Orthorhombic Y2Lu2S3O4 from first principles

This crystal was built from Y4S3O4 (Amm2; itself a constructed crystal) by replacing 50% of the Y by Lu in an ordered pattern.

Method
The geometry is from r2SCAN (VASP, 520 eV cutoff) under symmetry constraints. Single-point runs followed with the hybrid HSE06 (VASP). Values from PBEsol (VASP) follow a separate relaxation.

Computing times, on virtual CPUs of a shared Intel Xeon server
Method | k-points | One run
r2SCAN (VASP) | 3×8×8 | not given
r2SCAN (GPAW) | 3×8×8 | 26 min on 8 CPUs
PBEsol (VASP) | 3×8×8 | not given
SCAN (VASP) | 3×8×8 | not given
TM (VASP) | 3×8×8 | not given
HSE06 (VASP) | 2×4×4 | not given
One run is the wall time to compute the 11-atom cell from scratch, at fixed geometry with those k-points, plus any analysis of its bands, orbitals and charges, which differs between methods.

The formation energy's elemental references include the S8 molecule.

Properties
Property | r2SCAN | HSE06 | PBEsol
Band gap (eV) | 2.40 | 3.12 | 1.92
Formation energy (eV/atom) | −3.175 | n/a | −2.951
Volume per atom (Å³) | 16.44 | n/a | 16.00
Harmonic-mean electron mass (m_e) | 0.374 | n/a | 0.335
Harmonic-mean hole mass (m_e) | 0.87 | n/a | 0.85

In r2SCAN the gap is direct; the valence edge is mainly S p; the conduction edge is mainly S p.

Stability
At 0 K, the machine-learned potential MACE-MPA-0 finds a vibration that is very soft or unstable.

Structure
The crystal is orthorhombic (Amm2). Its primitive cell in POSCAR format:
Y2Lu2S3O4
1.0
8.1315 0 0
0 1.8644 5.9641
0 -1.8644 5.9641
O S Lu Y
4 3 2 2
Direct
0 0.5928 0.5928
0.5 0.6178 0.6178
0.2452 0.0818 0.0818
0.7548 0.0818 0.0818
0 0.3209 0.3209
0.3686 0.3529 0.3529
0.6314 0.3529 0.3529
0 0.0006 0.0006
0.5 0.0165 0.0165
0.2365 0.6865 0.6865
0.7635 0.6865 0.6865

Y has 4 O at 2.22 to 2.29 and 4 S at 2.93 to 3.12 Å.